Relaxed surfaces of Ir3Si2 (R-3c)

Miller indices refer to the conventional cell with roughly a = 6.5 Å, c = 12.5 Å. A slab's termination, or an adsorbate's site, needn't be the most stable one. Unless it was free, the lattice is the bulk crystal's, which may come from another functional.

A (10-14) slab (30 Ir and 20 Si atoms), relaxed in r2SCAN with the first 16 atoms held:
50
Lattice="6.6039 0 0 0 8.5134 0 0 0 27.0352" pbc="T T F"
Ir 5.576 1.125 11.454
Ir 1.028 5.382 11.454
Ir 4.548 3.787 12.246
Ir 2.056 8.044 12.246
Ir 1.028 2.193 13.038
Ir 5.576 6.449 13.038
Si 0 0.15 13.493
Si 3.302 2.302 13.542
Si 0 4.406 13.493
Si 3.302 6.559 13.542
Ir 4.33 0.259 13.997
Ir 2.274 4.516 13.997
Ir 5.358 2.921 14.789
Ir 1.246 7.178 14.789
Ir 2.274 1.327 15.581
Ir 4.33 5.583 15.581
Si 3.794 7.383 7.891
Si 0.959 1.1 8
Ir 1.12 3.484 8.228
Si 3.671 3.394 8.309
Si 0.52 5.912 8.32
Ir 5.9 8.056 8.438
Ir 3.222 1.047 8.619
Ir 5.612 2.187 8.843
Ir 2.874 5.505 8.762
Ir 5.495 4.841 9.586
Ir 1.629 7.651 9.635
Ir 4.182 7.369 10.425
Ir 2.402 3.18 10.478
Si 0.031 3.169 10.858
Si 3.284 1.105 11.053
Si 6.45 7.473 11.061
Si 3.338 5.347 11.15
Si 6.568 1.362 15.885
Si 0.018 5.603 15.982
Si 3.455 7.749 15.974
Si 3.271 3.54 16.178
Ir 0.899 3.529 16.557
Ir 5.723 7.854 16.611
Ir 4.411 1.868 17.449
Ir 1.673 7.571 17.4
Ir 4.293 4.522 18.192
Ir 0.428 1.204 18.273
Ir 0.08 5.662 18.417
Ir 4.006 7.166 18.598
Si 2.781 0.797 18.715
Si 6.235 3.314 18.726
Ir 2.182 3.224 18.807
Si 2.342 5.609 19.035
Si 6.112 7.84 19.145

A (10-14) slab (30 Ir and 20 Si atoms), relaxed in r2SCAN with the first 18 atoms held:
50
Lattice="6.6039 0 0 0 8.5134 0 0 0 26.2435" pbc="T T F"
Ir 5.358 2.921 11.454
Ir 1.246 7.178 11.454
Ir 2.274 1.327 12.246
Ir 4.33 5.583 12.246
Si 3.302 3.54 12.701
Si 3.302 7.797 12.701
Si 0 1.437 12.751
Si 0 5.693 12.751
Ir 1.028 3.65 13.206
Ir 5.576 7.907 13.206
Ir 4.548 2.056 13.997
Ir 2.056 6.312 13.997
Ir 1.028 0.461 14.789
Ir 5.576 4.718 14.789
Si 0 2.674 15.244
Si 0 6.931 15.244
Si 3.302 0.571 15.294
Si 3.302 4.827 15.294
Si 3.47 0.743 7.521
Si 3.134 5 7.521
Ir 2.392 2.759 7.602
Ir 4.212 7.015 7.602
Si 0.077 3.064 7.691
Si 6.527 7.321 7.691
Ir 5.698 0.986 8.102
Ir 0.906 5.243 8.102
Ir 4.735 3.827 8.795
Ir 1.869 8.083 8.795
Ir 0.992 2.108 9.837
Ir 5.612 6.365 9.837
Si 3.353 2.3 9.973
Si 3.25 6.557 9.973
Si 6.488 0.112 10.265
Si 0.116 4.369 10.265
Ir 4.205 0.21 10.622
Ir 2.399 4.466 10.622
Ir 2.282 2.755 15.833
Ir 4.322 7.011 15.833
Ir 5.175 1.355 16.559
Ir 1.429 5.612 16.559
Ir 4.432 3.969 17.282
Ir 2.172 8.226 17.282
Si 0.099 4.195 17.897
Si 6.504 8.451 17.897
Ir 0.947 2.064 18.144
Ir 5.657 6.32 18.144
Si 3.267 2.191 18.264
Si 3.337 6.447 18.264
Ir 4.321 0.2 18.861
Ir 2.282 4.456 18.861
